Relaxed structures from a DFT study of the etch step (*CH2)2(*O)SiF + HF(g) + NH3(g) → (*CH2)(*O)SiF2 + *CH3 + NH3(g) (HF breaking the Si-C back bond, with NH3 as the proton's relay; CH2 in place of two of the site's O neighbours) on α-cristobalite SiO2(101) with 4.9 single silanols per nm²

They can include metastable forms and reference structures, such as a clean host or a free molecule. Learned potentials proposed many of the starting structures, and made any amorphous part.

A slab (C2F2H23NO61Si32), relaxed in r2SCAN+rVV10 with the first 40 atoms held:
121
Lattice="12.8567 0 0 -2.0524 12.6918 0 0 0 25" pbc="T T F"
H 7.08 2.814 6
H 3.353 5.987 6
H -0.375 9.16 6
H 8.755 12.333 6
H 1.73 0.184 6.474
H 10.859 3.357 6.474
H 7.132 6.53 6.474
H 3.405 9.703 6.474
O 5.86 1.102 7.332
O 2.133 4.275 7.332
O 11.262 7.448 7.332
O 7.535 10.621 7.332
Si 6.589 2.542 7.355
Si 2.862 5.715 7.355
Si -0.866 8.888 7.355
Si 8.264 12.061 7.355
Si 2.254 0.295 7.843
O 9.267 0.518 7.774
Si 11.383 3.467 7.843
O 5.539 3.691 7.774
Si 7.656 6.64 7.843
O 1.812 6.864 7.774
Si 3.929 9.813 7.843
O 10.941 10.037 7.774
O 0 2.816 7.898
O 9.129 5.989 7.898
O 5.402 9.162 7.898
O 1.675 12.335 7.898
Si 5.232 0.017 8.345
O 2.383 1.84 8.29
Si 1.505 3.19 8.345
O 11.512 5.013 8.29
Si 10.634 6.363 8.345
O 7.785 8.186 8.29
Si 6.907 9.536 8.345
O 4.058 11.358 8.29
O 7.806 2.577 8.414
O 4.078 5.75 8.414
O 0.351 8.923 8.414
O 9.481 12.096 8.414
Si 5.379 4.897 8.841
Si 1.649 8.064 8.848
Si 10.78 11.239 8.847
Si 9.101 1.71 8.865
O 10.404 2.671 8.866
O 6.681 5.85 8.866
O 2.954 9.018 8.865
O -0.774 12.192 8.863
O 5.211 0.626 9.847
O 1.572 3.913 9.782
O 10.643 6.999 9.829
O 6.947 10.162 9.827
O 5.202 4.324 10.341
O 1.446 7.477 10.338
O 10.578 10.651 10.335
O 8.9 1.122 10.367
O 0.289 2.16 11.16
Si 0.935 3.637 11.229
Si 4.535 0.445 11.315
O 9.224 5.378 11.321
Si 10.023 6.789 11.3
O 5.527 8.476 11.268
Si 6.298 9.902 11.271
O 1.745 11.686 11.347
O 3.469 1.661 11.569
O -0.16 4.773 11.576
O 5.257 11.089 11.604
O 9.026 8.005 11.655
Si -1.725 10.847 11.843
O 11.071 0.768 11.854
Si 9.55 1.312 11.855
Si 5.711 4.499 11.859
Si 1.972 7.652 11.856
O 3.448 7.013 12.025
O -0.292 10.132 12.019
O 7.179 3.855 12.078
O 9.607 2.907 12.177
O -1.497 12.409 12.191
Si 12.59 1.104 12.252
O 5.834 6.048 12.311
O 2.122 9.213 12.254
O 2.077 3.729 12.364
Si 8.726 4.241 12.355
O 11.211 6.79 12.394
Si 4.974 7.415 12.359
O 7.453 9.942 12.4
Si 1.221 10.557 12.387
H 6.274 1.594 12.468
C 5.795 0.621 12.633
Si 3.341 2.788 12.741
Si -0.348 5.891 12.738
O 4.678 3.714 12.817
O 0.947 6.86 12.826
Si 8.81 9.143 12.795
O 10.06 10.162 12.84
Si 5.108 12.125 12.851
C 8.707 0.356 13.208
H 5.29 0.716 13.601
H 7.416 12.367 13.599
O -0.143 1.771 13.737
O 8.82 4.778 13.896
O 5.201 7.991 13.868
O 1.27 11.113 13.909
H 8.469 1.061 14.014
H 4.905 8.887 14.065
F 4.727 11.154 14.097
H 0.714 1.667 14.172
O 3.029 2.15 14.188
H 9.698 5.02 14.22
O -0.692 5.16 14.151
H -0.334 4.275 14.281
O 8.642 8.508 14.274
H 2.101 11.088 14.388
H 7.774 8.143 14.469
H 3.79 2.102 14.81
H 7.114 4.527 15.023
H 5.572 5.077 14.977
F 5.264 2.191 15.544
H 5.681 3.168 15.503
N 6.202 4.46 15.478
H 6.301 4.826 16.418

A slab (C2F2H23NO61Si32), relaxed in r2SCAN+rVV10 with the first 40 atoms held:
121
Lattice="12.8567 0 0 -2.0524 12.6918 0 0 0 25" pbc="T T F"
H 7.08 2.814 6
H 3.353 5.987 6
H -0.375 9.16 6
H 8.755 12.333 6
H 1.73 0.184 6.474
H 10.859 3.357 6.474
H 7.132 6.53 6.474
H 3.405 9.703 6.474
O 5.86 1.102 7.332
O 2.133 4.275 7.332
O 11.262 7.448 7.332
O 7.535 10.621 7.332
Si 6.589 2.542 7.355
Si 2.862 5.715 7.355
Si -0.866 8.888 7.355
Si 8.264 12.061 7.355
Si 2.254 0.295 7.843
O 9.267 0.518 7.774
Si 11.383 3.467 7.843
O 5.539 3.691 7.774
Si 7.656 6.64 7.843
O 1.812 6.864 7.774
Si 3.929 9.813 7.843
O 10.941 10.037 7.774
O 0 2.816 7.898
O 9.129 5.989 7.898
O 5.402 9.162 7.898
O 1.675 12.335 7.898
Si 5.232 0.017 8.345
O 2.383 1.84 8.29
Si 1.505 3.19 8.345
O 11.512 5.013 8.29
Si 10.634 6.363 8.345
O 7.785 8.186 8.29
Si 6.907 9.536 8.345
O 4.058 11.358 8.29
O 7.806 2.577 8.414
O 4.078 5.75 8.414
O 0.351 8.923 8.414
O 9.481 12.096 8.414
Si 5.38 4.896 8.842
Si 1.646 8.063 8.846
Si 10.781 11.24 8.842
Si 9.101 1.71 8.864
O 10.404 2.67 8.865
O 6.681 5.853 8.864
O 2.954 9.015 8.866
O -0.774 12.194 8.863
O 5.21 0.624 9.849
O 1.575 3.915 9.782
O 10.65 7.001 9.829
O 6.949 10.14 9.84
O 5.217 4.314 10.337
O 1.411 7.473 10.328
O 10.585 10.648 10.328
O 8.905 1.115 10.365
O 0.281 2.167 11.152
Si 0.94 3.638 11.229
Si 4.538 0.442 11.32
O 9.22 5.387 11.313
Si 10.024 6.793 11.297
O 5.506 8.496 11.316
Si 6.304 9.902 11.294
O 1.769 11.672 11.358
O 3.455 1.641 11.58
O -0.159 4.773 11.576
O 5.286 11.114 11.613
O 9.042 8.019 11.654
Si 9.56 1.316 11.849
Si 1.967 7.632 11.836
Si -1.706 10.857 11.826
O 11.078 0.759 11.854
Si 5.717 4.501 11.859
O 3.434 6.969 11.947
O -0.28 10.128 12.01
O 9.625 2.915 12.147
O 7.19 3.866 12.09
Si 12.597 1.103 12.243
O 2.133 9.191 12.239
O -1.473 12.419 12.167
O 5.826 6.052 12.297
O 2.077 3.719 12.368
Si 8.739 4.244 12.351
O 11.207 6.791 12.402
Si 4.935 7.399 12.36
O 7.454 9.925 12.433
Si 1.238 10.536 12.384
H 6.257 1.612 12.498
C 5.794 0.629 12.644
Si 3.349 2.782 12.743
Si -0.349 5.89 12.736
O 4.68 3.709 12.8
O 0.947 6.855 12.827
Si 8.829 9.153 12.796
O 10.073 10.188 12.827
Si 5.119 12.144 12.862
C 8.714 0.384 13.216
H 5.259 0.702 13.6
H 7.42 12.397 13.617
O -0.132 1.758 13.732
O 8.883 4.766 13.891
O 5.033 7.915 13.896
O 1.275 11.068 13.915
H 8.478 1.102 14.011
H 4.927 8.849 14.1
F 4.742 11.176 14.108
H 0.727 1.654 14.164
O 3.09 2.13 14.193
H 9.786 4.908 14.205
O -0.707 5.164 14.151
H -0.305 4.303 14.311
O 8.632 8.516 14.272
H 2.111 11.066 14.386
H 9.429 8.325 14.77
H 3.745 2.406 14.882
H 7.087 4.969 14.978
H 5.685 5.81 14.96
N 6.19 5.076 15.449
H 5.496 3.877 15.572
F 4.999 2.951 15.751
H 6.385 5.43 16.379

A slab (C2F2H23NO61Si32), relaxed in r2SCAN+rVV10 with the first 40 atoms held:
121
Lattice="12.8567 0 0 -2.0524 12.6918 0 0 0 25" pbc="T T F"
H 7.08 2.814 6
H 3.353 5.987 6
H -0.375 9.16 6
H 8.755 12.333 6
H 1.73 0.184 6.474
H 10.859 3.357 6.474
H 7.132 6.53 6.474
H 3.405 9.703 6.474
O 5.86 1.102 7.332
O 2.133 4.275 7.332
O 11.262 7.448 7.332
O 7.535 10.621 7.332
Si 6.589 2.542 7.355
Si 2.862 5.715 7.355
Si -0.866 8.888 7.355
Si 8.264 12.061 7.355
Si 2.254 0.295 7.843
O 9.267 0.518 7.774
Si 11.383 3.467 7.843
O 5.539 3.691 7.774
Si 7.656 6.64 7.843
O 1.812 6.864 7.774
Si 3.929 9.813 7.843
O 10.941 10.037 7.774
O 0 2.816 7.898
O 9.129 5.989 7.898
O 5.402 9.162 7.898
O 1.675 12.335 7.898
Si 5.232 0.017 8.345
O 2.383 1.84 8.29
Si 1.505 3.19 8.345
O 11.512 5.013 8.29
Si 10.634 6.363 8.345
O 7.785 8.186 8.29
Si 6.907 9.536 8.345
O 4.058 11.358 8.29
O 7.806 2.577 8.414
O 4.078 5.75 8.414
O 0.351 8.923 8.414
O 9.481 12.096 8.414
Si 5.38 4.896 8.842
Si 1.646 8.064 8.845
Si 10.781 11.239 8.842
Si 9.101 1.71 8.865
O 10.404 2.671 8.865
O 6.681 5.852 8.864
O 2.954 9.015 8.866
O -0.774 12.194 8.863
O 5.209 0.624 9.849
O 1.57 3.917 9.782
O 10.653 7 9.829
O 6.948 10.14 9.841
O 5.218 4.314 10.338
O 1.41 7.472 10.328
O 10.585 10.644 10.326
O 8.909 1.114 10.365
O 0.277 2.17 11.154
Si 0.936 3.64 11.23
Si 4.537 0.442 11.319
O 9.217 5.391 11.313
Si 10.023 6.795 11.295
O 5.507 8.496 11.317
Si 6.304 9.903 11.295
O 1.766 11.674 11.358
O 3.455 1.644 11.577
O -0.161 4.775 11.582
O 9.043 8.024 11.648
O 5.285 11.114 11.615
Si 1.967 7.635 11.835
Si -1.707 10.855 11.824
O 11.079 0.76 11.863
Si 9.561 1.318 11.851
Si 5.716 4.502 11.86
O 3.433 6.971 11.946
O -0.281 10.125 12.01
O 9.625 2.918 12.143
O 7.189 3.869 12.093
Si 12.6 1.102 12.245
O 2.134 9.194 12.234
O -1.471 12.417 12.157
O 5.824 6.052 12.3
O 2.077 3.721 12.366
Si 8.74 4.246 12.351
O 11.203 6.793 12.404
Si 4.934 7.4 12.361
O 7.454 9.928 12.436
Si 1.236 10.537 12.383
H 6.254 1.612 12.501
C 5.791 0.629 12.645
Si 3.347 2.783 12.741
Si -0.35 5.896 12.738
O 4.679 3.709 12.8
O 0.946 6.86 12.826
Si 8.828 9.153 12.794
O 10.07 10.191 12.825
Si 5.119 12.145 12.862
C 8.711 0.388 13.216
H 5.256 0.701 13.6
H 7.417 12.402 13.619
O -0.119 1.75 13.735
O 8.889 4.768 13.891
O 5.03 7.916 13.897
O 1.27 11.066 13.915
H 8.473 1.106 14.01
H 4.921 8.849 14.103
F 4.742 11.178 14.109
H 0.747 1.657 14.156
O 3.083 2.13 14.19
H 9.795 4.885 14.208
O -0.709 5.177 14.158
H -0.28 4.335 14.341
O 8.625 8.509 14.266
H 2.11 11.097 14.378
H 9.411 8.188 14.712
H 3.744 2.392 14.878
H 5.674 5.78 14.947
H 7.084 4.952 14.982
N 6.183 5.056 15.447
H 5.501 3.849 15.572
F 5.014 2.916 15.741
H 6.37 5.423 16.374

A slab (C2F2H23NO61Si32), relaxed in r2SCAN+rVV10 with the first 40 atoms held:
121
Lattice="12.8567 0 0 -2.0524 12.6918 0 0 0 25" pbc="T T F"
H 7.08 2.814 6
H 3.353 5.987 6
H -0.375 9.16 6
H 8.755 12.333 6
H 1.73 0.184 6.474
H 10.859 3.357 6.474
H 7.132 6.53 6.474
H 3.405 9.703 6.474
O 5.86 1.102 7.332
O 2.133 4.275 7.332
O 11.262 7.448 7.332
O 7.535 10.621 7.332
Si 6.589 2.542 7.355
Si 2.862 5.715 7.355
Si -0.866 8.888 7.355
Si 8.264 12.061 7.355
Si 2.254 0.295 7.843
O 9.267 0.518 7.774
Si 11.383 3.467 7.843
O 5.539 3.691 7.774
Si 7.656 6.64 7.843
O 1.812 6.864 7.774
Si 3.929 9.813 7.843
O 10.941 10.037 7.774
O 0 2.816 7.898
O 9.129 5.989 7.898
O 5.402 9.162 7.898
O 1.675 12.335 7.898
Si 5.232 0.017 8.345
O 2.383 1.84 8.29
Si 1.505 3.19 8.345
O 11.512 5.013 8.29
Si 10.634 6.363 8.345
O 7.785 8.186 8.29
Si 6.907 9.536 8.345
O 4.058 11.358 8.29
O 7.806 2.577 8.414
O 4.078 5.75 8.414
O 0.351 8.923 8.414
O 9.481 12.096 8.414
Si 5.38 4.895 8.844
Si 10.779 11.24 8.848
Si 9.094 1.709 8.86
O 10.404 2.664 8.867
O 6.682 5.849 8.865
Si 1.65 8.066 8.851
O 2.955 9.018 8.864
O -0.775 12.195 8.865
O 5.236 0.639 9.837
O 1.576 3.879 9.802
O 10.651 6.997 9.83
O 6.957 10.168 9.822
O 8.836 1.112 10.346
O 5.206 4.321 10.346
O 10.585 10.668 10.345
O 1.451 7.505 10.354
O 5.541 8.455 11.23
Si 4.578 0.424 11.302
O 0.313 2.164 11.259
Si 0.979 3.632 11.272
O 9.289 5.323 11.314
Si 10.041 6.757 11.302
Si 6.304 9.885 11.261
O 1.765 11.674 11.294
O 3.49 1.624 11.57
O -0.104 4.776 11.617
O 5.258 11.061 11.606
O 11.054 0.703 11.661
O 9.017 7.947 11.666
Si 9.536 1.256 11.811
Si 5.738 4.503 11.859
Si 1.986 7.672 11.873
Si -1.738 10.837 11.862
O 3.459 7.033 12.029
O -0.283 10.166 12.032
O 7.206 3.855 12.061
Si 12.506 1.078 12.237
O 9.613 2.844 12.169
O 5.842 6.049 12.302
O 2.12 9.232 12.301
O -1.557 12.394 12.283
H 6.332 1.56 12.431
O 2.142 3.716 12.391
Si 8.761 4.199 12.352
O 11.235 6.789 12.389
Si 4.993 7.421 12.353
O 7.463 9.907 12.388
Si 1.237 10.587 12.371
C 5.835 0.599 12.619
Si 3.398 2.753 12.734
O 4.72 3.693 12.822
Si -0.322 5.907 12.761
O 0.966 6.882 12.848
Si 8.804 9.093 12.798
O 10.065 10.105 12.84
Si 5.133 12.089 12.871
C 8.767 0.276 13.18
H 7.47 12.243 13.496
H 5.35 0.721 13.593
O 12.48 1.777 13.715
O 5.233 8.032 13.841
O 8.865 4.735 13.887
O 1.321 11.254 13.859
H 8.571 0.937 14.031
H 4.963 8.94 14.021
F 4.736 11.094 14.086
O 3.24 2.093 14.207
H 9.741 4.975 14.214
O -0.673 5.192 14.18
H 2.954 1.177 14.264
H -0.27 4.333 14.344
O 8.638 8.478 14.283
H 2.089 11.048 14.399
H 12.347 1.21 14.477
H 7.78 8.091 14.484
H 5.619 3.655 14.852
H 7.204 4.009 15.095
F 6.824 1.021 15.51
H 6.663 2.019 15.513
N 6.412 3.488 15.462
H 6.185 3.864 16.375

A slab (C2F2H20O61Si32), relaxed in r2SCAN+rVV10 with the first 40 atoms held:
117
Lattice="12.8567 0 0 -2.0524 12.6918 0 0 0 25" pbc="T T F"
H 7.08 2.814 6
H 3.353 5.987 6
H -0.375 9.16 6
H 8.755 12.333 6
H 1.73 0.184 6.474
H 10.859 3.357 6.474
H 7.132 6.53 6.474
H 3.405 9.703 6.474
O 5.86 1.102 7.332
O 2.133 4.275 7.332
O 11.262 7.448 7.332
O 7.535 10.621 7.332
Si 6.589 2.542 7.355
Si 2.862 5.715 7.355
Si -0.866 8.888 7.355
Si 8.264 12.061 7.355
Si 2.254 0.295 7.843
O 9.267 0.518 7.774
Si 11.383 3.467 7.843
O 5.539 3.691 7.774
Si 7.656 6.64 7.843
O 1.812 6.864 7.774
Si 3.929 9.813 7.843
O 10.941 10.037 7.774
O 0 2.816 7.898
O 9.129 5.989 7.898
O 5.402 9.162 7.898
O 1.675 12.335 7.898
Si 5.232 0.017 8.345
O 2.383 1.84 8.29
Si 1.505 3.19 8.345
O 11.512 5.013 8.29
Si 10.634 6.363 8.345
O 7.785 8.186 8.29
Si 6.907 9.536 8.345
O 4.058 11.358 8.29
O 7.806 2.577 8.414
O 4.078 5.75 8.414
O 0.351 8.923 8.414
O 9.481 12.096 8.414
O 10.41 2.656 8.849
Si 10.772 11.242 8.847
Si 9.098 1.711 8.866
Si 5.376 4.889 8.855
O 6.679 5.843 8.86
Si 1.649 8.061 8.856
O 2.954 9.018 8.868
O -0.77 12.181 8.865
O 1.633 3.952 9.76
O 10.716 7.033 9.807
O 6.866 10.151 9.842
O 5.264 0.577 9.863
O 10.476 10.727 10.347
O 8.909 1.174 10.395
O 5.203 4.29 10.352
O 1.457 7.48 10.355
O 0.477 2.14 11.119
Si 1.056 3.639 11.217
O 8.984 5.678 11.227
O 5.726 8.226 11.24
Si 4.586 0.302 11.307
Si 10.034 6.9 11.251
Si 6.285 9.744 11.287
O 1.746 11.571 11.274
O 3.513 1.498 11.572
O -0.092 4.704 11.59
O 9.22 8.237 11.588
O 9.833 3.276 11.686
O 5.072 10.723 11.742
O 11.134 0.933 11.755
Si 9.681 1.652 11.762
Si 11.05 10.917 11.842
Si 5.749 4.375 11.877
Si 1.941 7.638 11.894
O -0.41 10.121 11.906
O 7.268 3.829 12.007
O 3.448 7.094 12.069
H 6.678 0.995 12.223
Si 12.646 1.176 12.214
Si 8.777 4.395 12.187
O -1.489 12.456 12.219
O 2.239 3.719 12.322
Si 1.08 10.545 12.341
O 5.745 5.89 12.411
O 11.186 6.696 12.371
Si 5.01 7.323 12.396
O 1.929 9.18 12.358
O 7.439 9.961 12.393
C 5.892 0.353 12.633
Si 3.399 2.654 12.7
Si -0.359 5.821 12.729
O 4.804 3.446 12.816
O 0.933 6.784 12.836
Si 8.817 9.234 12.789
O 9.999 10.328 12.923
Si 4.581 11.442 13.094
C 9.026 1.301 13.438
H 5.519 0.855 13.531
H 9.108 0.257 13.712
H 8.034 1.676 13.68
O -0.129 1.904 13.679
O 9.027 4.786 13.745
O 5.159 8.061 13.829
O 0.989 11.305 13.791
F 3.516 10.576 13.892
H 9.951 4.836 14.028
H 3.037 0.983 14.135
H 9.734 1.845 14.074
H 0.742 1.866 14.101
O 2.943 1.944 14.102
O -0.741 5.075 14.128
H -0.428 4.166 14.221
H 6.043 8.137 14.206
O 8.494 8.453 14.175
F 5.737 11.484 14.171
H 1.638 11 14.431
H 9.082 7.756 14.474

A slab (C2F2H20O61Si32), relaxed in r2SCAN+rVV10 with the first 40 atoms held:
117
Lattice="12.8567 0 0 -2.0524 12.6918 0 0 0 25" pbc="T T F"
H 7.08 2.814 6
H 3.353 5.987 6
H -0.375 9.16 6
H 8.755 12.333 6
H 1.73 0.184 6.474
H 10.859 3.357 6.474
H 7.132 6.53 6.474
H 3.405 9.703 6.474
O 5.86 1.102 7.332
O 2.133 4.275 7.332
O 11.262 7.448 7.332
O 7.535 10.621 7.332
Si 6.589 2.542 7.355
Si 2.862 5.715 7.355
Si -0.866 8.888 7.355
Si 8.264 12.061 7.355
Si 2.254 0.295 7.843
O 9.267 0.518 7.774
Si 11.383 3.467 7.843
O 5.539 3.691 7.774
Si 7.656 6.64 7.843
O 1.812 6.864 7.774
Si 3.929 9.813 7.843
O 10.941 10.037 7.774
O 0 2.816 7.898
O 9.129 5.989 7.898
O 5.402 9.162 7.898
O 1.675 12.335 7.898
Si 5.232 0.017 8.345
O 2.383 1.84 8.29
Si 1.505 3.19 8.345
O 11.512 5.013 8.29
Si 10.634 6.363 8.345
O 7.785 8.186 8.29
Si 6.907 9.536 8.345
O 4.058 11.358 8.29
O 7.806 2.577 8.414
O 4.078 5.75 8.414
O 0.351 8.923 8.414
O 9.481 12.096 8.414
O 10.411 2.655 8.848
Si 10.773 11.242 8.845
Si 9.098 1.711 8.866
Si 5.375 4.89 8.854
O 6.677 5.844 8.861
Si 1.647 8.062 8.851
O 2.954 9.016 8.87
O -0.769 12.182 8.864
O 1.64 3.957 9.756
O 10.698 7.031 9.81
O 5.272 0.57 9.868
O 6.883 10.133 9.85
O 1.427 7.479 10.344
O 10.493 10.718 10.344
O 8.915 1.17 10.393
O 5.19 4.293 10.35
O 0.496 2.135 11.103
Si 1.065 3.636 11.213
O 1.732 11.561 11.239
Si 4.578 0.289 11.302
O 8.978 5.684 11.251
Si 10.035 6.901 11.268
O 5.696 8.241 11.268
Si 6.314 9.738 11.302
O 3.512 1.489 11.568
O -0.085 4.692 11.593
O 9.235 8.242 11.619
O 11.15 0.936 11.738
O 9.833 3.278 11.678
O 5.13 10.76 11.746
Si 9.694 1.654 11.755
Si 11.065 10.914 11.839
Si 5.749 4.367 11.87
Si 1.925 7.617 11.875
O -0.401 10.101 11.921
O 7.263 3.811 11.975
O 3.43 7.056 12.015
Si 12.663 1.172 12.197
Si 8.766 4.385 12.189
O -1.462 12.456 12.196
H 6.625 0.995 12.323
O 2.248 3.714 12.318
Si 1.097 10.531 12.316
O 5.745 5.883 12.409
O 11.197 6.674 12.367
Si 4.982 7.296 12.386
O 1.943 9.161 12.352
O 7.453 9.925 12.421
C 5.84 0.315 12.671
Si 3.403 2.647 12.696
Si -0.357 5.802 12.739
O 4.81 3.434 12.811
O 0.932 6.777 12.838
Si 8.854 9.236 12.836
O 10.015 10.355 12.926
Si 4.604 11.436 13.102
C 9.052 1.29 13.431
H 5.42 0.768 13.574
H 9.165 0.248 13.703
H 8.054 1.639 13.683
O -0.114 1.897 13.664
O 1.104 11.344 13.741
O 8.95 4.728 13.761
O 5.188 7.943 13.863
F 3.64 10.419 13.874
H 3.06 0.979 14.138
H 0.759 1.872 14.081
O 2.944 1.937 14.098
H 9.748 1.853 14.064
H 9.831 4.969 14.072
O -0.703 5.059 14.143
H 4.581 8.632 14.148
H -0.465 4.125 14.198
F 5.735 11.533 14.201
O 8.744 8.507 14.269
H 7.903 8.103 14.5
H 1.343 10.842 14.523

A slab (C2F2H20O61Si32), relaxed in r2SCAN+rVV10 with the first 40 atoms held:
117
Lattice="12.8567 0 0 -2.0524 12.6918 0 0 0 25" pbc="T T F"
H 7.08 2.814 6
H 3.353 5.987 6
H -0.375 9.16 6
H 8.755 12.333 6
H 1.73 0.184 6.474
H 10.859 3.357 6.474
H 7.132 6.53 6.474
H 3.405 9.703 6.474
O 5.86 1.102 7.332
O 2.133 4.275 7.332
O 11.262 7.448 7.332
O 7.535 10.621 7.332
Si 6.589 2.542 7.355
Si 2.862 5.715 7.355
Si -0.866 8.888 7.355
Si 8.264 12.061 7.355
Si 2.254 0.295 7.843
O 9.267 0.518 7.774
Si 11.383 3.467 7.843
O 5.539 3.691 7.774
Si 7.656 6.64 7.843
O 1.812 6.864 7.774
Si 3.929 9.813 7.843
O 10.941 10.037 7.774
O 0 2.816 7.898
O 9.129 5.989 7.898
O 5.402 9.162 7.898
O 1.675 12.335 7.898
Si 5.232 0.017 8.345
O 2.383 1.84 8.29
Si 1.505 3.19 8.345
O 11.512 5.013 8.29
Si 10.634 6.363 8.345
O 7.785 8.186 8.29
Si 6.907 9.536 8.345
O 4.058 11.358 8.29
O 7.806 2.577 8.414
O 4.078 5.75 8.414
O 0.351 8.923 8.414
O 9.481 12.096 8.414
O 10.41 2.657 8.85
Si 10.772 11.242 8.847
Si 9.098 1.711 8.866
Si 5.376 4.89 8.855
O 6.679 5.844 8.86
Si 1.649 8.061 8.856
O 2.954 9.018 8.868
O -0.77 12.181 8.866
O 1.634 3.95 9.761
O 10.719 7.036 9.805
O 6.866 10.15 9.843
O 5.263 0.576 9.863
O 10.473 10.726 10.347
O 8.908 1.176 10.395
O 5.204 4.291 10.353
O 1.456 7.479 10.354
O 0.485 2.132 11.12
Si 1.058 3.633 11.218
O 8.991 5.667 11.213
Si 10.036 6.894 11.247
O 5.73 8.225 11.242
Si 4.589 0.299 11.309
Si 6.288 9.744 11.289
O 1.751 11.567 11.277
O 3.514 1.494 11.576
O -0.093 4.694 11.59
O 9.213 8.224 11.587
O 11.137 0.929 11.746
O 9.835 3.27 11.702
O 5.075 10.722 11.746
Si 9.683 1.646 11.763
Si 11.049 10.909 11.843
Si 5.75 4.375 11.877
Si 1.941 7.634 11.894
O -0.409 10.118 11.898
O 7.269 3.829 12.007
O 3.449 7.092 12.065
H 6.682 0.992 12.225
Si 12.647 1.17 12.212
Si 8.778 4.394 12.185
O -1.492 12.448 12.225
O 2.241 3.716 12.322
Si 1.079 10.541 12.341
O 5.747 5.889 12.412
O 11.186 6.69 12.367
Si 5.01 7.322 12.396
O 1.926 9.174 12.361
O 7.444 9.963 12.392
C 5.895 0.352 12.634
Si 3.401 2.652 12.702
Si -0.359 5.814 12.727
O 4.805 3.445 12.815
O 0.934 6.775 12.833
Si 8.817 9.223 12.789
O 10.003 10.313 12.923
Si 4.58 11.438 13.097
C 9.033 1.283 13.438
H 5.521 0.855 13.532
H 9.105 0.234 13.702
H 8.048 1.667 13.691
O -0.135 1.901 13.676
O 9.024 4.808 13.739
O 5.155 8.06 13.83
O 0.983 11.299 13.792
F 3.51 10.574 13.889
H 9.948 4.84 14.027
H 3.04 0.984 14.141
H 9.753 1.811 14.075
H 0.732 1.86 14.105
O 2.947 1.945 14.106
O -0.742 5.069 14.127
H -0.435 4.158 14.216
H 6.039 8.144 14.206
O 8.493 8.437 14.172
F 5.731 11.476 14.179
H 9.026 7.677 14.419
H 1.625 10.99 14.437

A slab (C2F2H20O61Si32), relaxed in r2SCAN+rVV10 with the first 40 atoms held:
117
Lattice="12.8567 0 0 -2.0524 12.6918 0 0 0 25" pbc="T T F"
H 7.08 2.814 6
H 3.353 5.987 6
H -0.375 9.16 6
H 8.755 12.333 6
H 1.73 0.184 6.474
H 10.859 3.357 6.474
H 7.132 6.53 6.474
H 3.405 9.703 6.474
O 5.86 1.102 7.332
O 2.133 4.275 7.332
O 11.262 7.448 7.332
O 7.535 10.621 7.332
Si 6.589 2.542 7.355
Si 2.862 5.715 7.355
Si -0.866 8.888 7.355
Si 8.264 12.061 7.355
Si 2.254 0.295 7.843
O 9.267 0.518 7.774
Si 11.383 3.467 7.843
O 5.539 3.691 7.774
Si 7.656 6.64 7.843
O 1.812 6.864 7.774
Si 3.929 9.813 7.843
O 10.941 10.037 7.774
O 0 2.816 7.898
O 9.129 5.989 7.898
O 5.402 9.162 7.898
O 1.675 12.335 7.898
Si 5.232 0.017 8.345
O 2.383 1.84 8.29
Si 1.505 3.19 8.345
O 11.512 5.013 8.29
Si 10.634 6.363 8.345
O 7.785 8.186 8.29
Si 6.907 9.536 8.345
O 4.058 11.358 8.29
O 7.806 2.577 8.414
O 4.078 5.75 8.414
O 0.351 8.923 8.414
O 9.481 12.096 8.414
O 10.41 2.655 8.847
Si 10.773 11.242 8.846
Si 9.098 1.711 8.867
Si 5.375 4.889 8.854
O 6.678 5.844 8.861
Si 1.647 8.062 8.851
O 2.954 9.016 8.87
O -0.769 12.182 8.864
O 1.642 3.957 9.757
O 10.699 7.03 9.81
O 5.273 0.571 9.867
O 6.881 10.133 9.85
O 5.189 4.292 10.35
O 1.429 7.48 10.345
O 10.492 10.72 10.345
O 8.915 1.171 10.394
O 0.493 2.136 11.103
Si 1.066 3.636 11.213
O 1.734 11.557 11.236
Si 4.579 0.286 11.301
O 8.975 5.687 11.253
Si 10.036 6.901 11.269
O 5.704 8.232 11.265
Si 6.313 9.732 11.301
O 3.512 1.484 11.569
O -0.082 4.693 11.593
O 9.239 8.245 11.619
O 11.148 0.937 11.744
O 9.833 3.281 11.676
O 5.121 10.745 11.747
Si 9.693 1.657 11.756
Si 11.065 10.917 11.84
Si 5.748 4.363 11.869
Si 1.926 7.619 11.876
O -0.401 10.104 11.922
O 7.263 3.809 11.971
O 3.431 7.06 12.018
Si 12.662 1.174 12.198
Si 8.765 4.387 12.188
O -1.463 12.458 12.198
H 6.633 0.985 12.307
O 2.249 3.711 12.318
Si 1.097 10.532 12.317
O 5.742 5.878 12.412
O 11.197 6.671 12.368
Si 4.985 7.294 12.386
O 1.944 9.163 12.356
O 7.452 9.926 12.418
C 5.847 0.312 12.666
Si 3.404 2.642 12.697
Si -0.355 5.802 12.74
O 4.811 3.428 12.81
O 0.933 6.779 12.838
Si 8.854 9.239 12.834
O 10.014 10.358 12.927
Si 4.604 11.431 13.101
C 9.046 1.3 13.433
H 5.435 0.776 13.568
H 9.152 0.258 13.709
H 8.05 1.657 13.681
O -0.112 1.901 13.664
O 1.1 11.343 13.744
O 8.945 4.725 13.761
O 5.196 7.946 13.86
F 3.635 10.428 13.886
H 3.057 0.974 14.137
H 0.761 1.874 14.082
O 2.945 1.933 14.099
H 9.744 1.861 14.065
H 9.824 4.973 14.075
O -0.696 5.057 14.144
H -0.465 4.121 14.193
H 4.577 8.62 14.156
F 5.742 11.527 14.193
O 8.738 8.508 14.267
H 7.89 8.12 14.5
H 1.412 10.857 14.51
